Relaxed surfaces of Zr2Ta2GaB6 (P-6m2)

Miller indices refer to the conventional cell with roughly a = 3.1 Å, c = 14.6 Å. A slab's termination, or an adsorbate's site, needn't be the most stable one. Unless it was free, the lattice is the bulk crystal's, which may come from another functional.

A (0001) slab (6 B, 1 Ga, 2 Ta and 2 Zr atoms), relaxed in r2SCAN with the first 5 atoms held:
11
Lattice="3.1251 0 0 -1.5626 2.7064 0 0 0 27.4396" pbc="T T F"
B 1.563 0.902 12.653
B 0 1.804 12.653
Zr 0 0 14.445
B 1.563 0.902 16.238
B 0 1.804 16.236
Ta 0 0 7.517
B 1.563 0.902 9.052
B 0 1.804 9.052
Zr 0 0 10.847
Ta 0 0 17.798
Ga 0 1.804 19.964

A (10-13) slab (30 B, 5 Ga, 10 Ta and 10 Zr atoms), relaxed in r2SCAN with the first 22 atoms held:
55
Lattice="3.1251 0 0 1.5626 16.6829 0 0 0 26.5344" pbc="T T F"
B 1.563 9.162 11.129
Zr 3.125 11.166 11.213
B 1.563 13.17 11.297
Ga 3.125 4.609 11.691
Ta 1.563 6.913 11.942
B 3.125 8.721 11.916
Ta 3.125 1.867 12.229
B 1.563 0.057 12.253
B 1.563 12.292 12.873
Zr 3.125 14.297 12.957
B 1.563 16.302 13.042
B 3.125 7.845 13.494
Zr 1.563 9.849 13.577
B 3.125 11.853 13.661
Ga 1.563 3.292 14.055
Ta 3.125 5.596 14.306
B 1.563 7.404 14.281
Ta 1.563 0.55 14.593
B 1.563 15.422 14.617
B 3.125 10.975 15.237
Zr 1.563 12.98 15.322
B 3.125 14.985 15.406
B 1.563 2.776 7.592
Ta 3.125 4.422 7.725
Zr 1.563 0.253 8.203
B 3.125 2.218 8.168
B 1.563 15.038 8.235
B 3.125 10.558 8.814
Zr 1.563 12.513 8.836
B 3.125 14.515 8.82
Ga 1.563 6.046 9.235
B 1.563 10.023 9.308
Ta 3.125 8.281 9.632
B 3.125 1.355 9.855
Ta 1.563 3.181 9.905
B 3.125 13.606 10.482
B 1.563 0.908 10.636
Zr 1.563 15.613 10.61
B 1.563 6.567 15.901
Zr 3.125 8.54 15.924
B 1.563 10.543 16.053
Ga 3.125 1.978 16.366
Ta 1.563 4.311 16.628
B 3.125 6.12 16.688
Ta 1.563 15.843 16.963
B 3.125 14.087 17.163
B 1.563 9.637 17.711
Zr 3.125 11.63 17.699
B 1.563 13.584 17.713
Zr 1.563 7.23 18.336
B 3.125 9.119 18.303
B 3.125 5.27 18.372
Ga 1.563 0.834 18.545
Ta 3.125 3.061 18.878
B 1.563 4.724 18.95

A (10-14) slab (30 B, 5 Ga, 10 Ta and 10 Zr atoms), relaxed in r2SCAN with the first 16 atoms held:
55
Lattice="3.1251 0 0 0 18.1546 0 0 0 24.4854" pbc="T T F"
B 0 13.851 10.433
B 1.563 9.359 10.468
B 1.563 17.265 11.845
Ga 0 3.698 11.881
B 1.563 8.285 11.917
B 0 12.775 11.881
Ta 0 0.909 12.057
Zr 1.563 14.752 12.226
Zr 0 10.261 12.261
Ta 1.563 5.949 12.43
B 0 7.745 12.64
B 1.563 12.237 12.605
B 0 16.729 12.571
B 0 15.651 14.018
Ga 1.563 2.084 14.054
B 1.563 11.161 14.054
Ga 0 6.823 7.478
B 1.563 2.446 7.561
B 1.563 11.566 7.64
B 0 16.099 7.633
Ta 0 4.093 7.823
Zr 1.563 17.994 7.843
Zr 0 13.516 7.913
B 0 10.967 8.038
B 0 1.808 8.054
Ta 1.563 9.203 8.15
B 1.563 15.508 8.146
B 0 0.726 9.617
Ga 1.563 5.344 9.712
B 1.563 14.386 9.679
B 0 9.892 9.764
Ta 1.563 2.517 9.908
Zr 1.563 11.873 10.107
Zr 0 16.369 10.065
B 1.563 0.179 10.344
Ta 0 7.581 10.272
B 0 6.681 14.141
Ta 1.563 17.451 14.245
Zr 1.563 8.638 14.416
Zr 0 13.133 14.398
Ta 0 4.355 14.568
B 1.563 15.125 14.689
B 0 10.614 14.803
B 1.563 6.131 14.863
Ga 0 0.46 16.315
B 0 9.483 16.337
Ta 0 15.698 16.314
B 1.563 5.031 16.422
Ta 1.563 2.754 16.644
Zr 0 6.999 16.638
Zr 1.563 11.454 16.57
B 1.563 14.002 16.667
B 0 4.406 16.913
B 1.563 8.899 16.852
B 0 13.406 16.909

A (11-28) slab (54 B, 9 Ga, 18 Ta and 18 Zr atoms), relaxed in r2SCAN:
99
Lattice="5.4128 0 0 0 19.2004 0 0 0 24.8951" pbc="T T F"
Zr 5.408 18.548 7.618
B 0.848 1.805 7.735
B 4.543 1.806 7.735
Zr 0.009 13.784 7.713
B 0.837 16.194 7.725
B 4.583 16.194 7.727
Ta 5.398 3.859 7.823
Ga 4.304 6.376 7.778
B 0.841 11.337 7.856
B 4.593 11.342 7.861
Ta 5.376 9.121 8.134
B 1.792 0.678 8.67
B 3.607 0.676 8.665
Ta 2.681 2.882 8.678
B 1.808 15.095 8.695
B 3.616 15.095 8.696
Zr 2.708 17.495 8.713
Ga 1.895 5.579 8.821
B 1.821 10.294 8.823
B 3.596 10.315 8.824
Zr 2.714 12.719 8.836
Ta 2.753 8.15 9.247
Ta 5.409 1.864 9.942
B 0.899 18.853 9.903
B 4.511 18.851 9.906
B 0.906 14.085 9.987
B 4.52 14.087 9.988
Zr 0.005 16.478 10.003
Zr 0.01 11.723 10.148
Ga 4.459 4.524 10.196
B 4.531 9.349 10.239
B 0.91 9.35 10.221
Ta 0.034 7.13 10.386
Ta 2.703 0.847 10.942
Zr 2.714 15.439 11.118
B 1.81 17.828 11.084
B 3.61 17.829 11.082
B 1.819 13.074 11.202
B 3.61 13.076 11.204
Ga 1.838 3.511 11.301
Zr 2.714 10.702 11.31
B 1.817 8.343 11.412
B 3.621 8.336 11.411
Ta 2.71 6.131 11.601
Ta 0.003 19.03 12.145
B 0.912 16.83 12.297
B 4.512 16.825 12.292
Ga 4.452 2.479 12.448
B 0.915 12.079 12.448
B 4.518 12.079 12.448
Zr 0.008 14.448 12.352
Zr 0.008 9.71 12.543
B 0.912 7.329 12.598
B 4.512 7.334 12.603
Ta 0.003 5.129 12.75
Ta 2.71 18.028 13.294
B 1.817 15.815 13.483
B 3.621 15.823 13.484
Ga 1.838 1.447 13.594
Zr 2.714 13.457 13.585
B 1.819 11.085 13.693
B 3.61 11.082 13.691
B 1.81 6.33 13.811
B 3.61 6.329 13.813
Zr 2.714 8.72 13.777
Ta 2.703 4.112 13.953
Ta 0.034 17.029 14.509
Ga 4.459 0.434 14.699
Zr 0.01 12.436 14.747
B 0.91 14.808 14.674
B 4.531 14.81 14.656
Zr 0.005 7.68 14.892
B 0.906 10.074 14.908
B 4.52 10.072 14.907
Ta 5.409 3.094 14.953
B 0.899 5.305 14.992
B 4.511 5.308 14.989
Ta 2.753 16.009 15.648
Zr 2.714 11.44 16.059
B 3.596 13.843 16.072
B 1.821 13.864 16.072
Ga 1.895 18.579 16.074
Ta 2.681 2.076 16.217
B 1.792 4.28 16.225
B 3.607 4.283 16.231
Zr 2.708 6.664 16.182
B 1.808 9.063 16.2
B 3.616 9.064 16.199
Ta 5.376 15.038 16.761
B 0.841 12.822 17.039
B 4.593 12.816 17.034
Ta 5.398 1.099 17.073
Ga 4.304 17.783 17.118
B 0.848 3.153 17.161
B 4.543 3.152 17.16
B 0.837 7.965 17.17
B 4.583 7.965 17.168
Zr 0.009 10.375 17.182
Zr 5.408 5.611 17.277
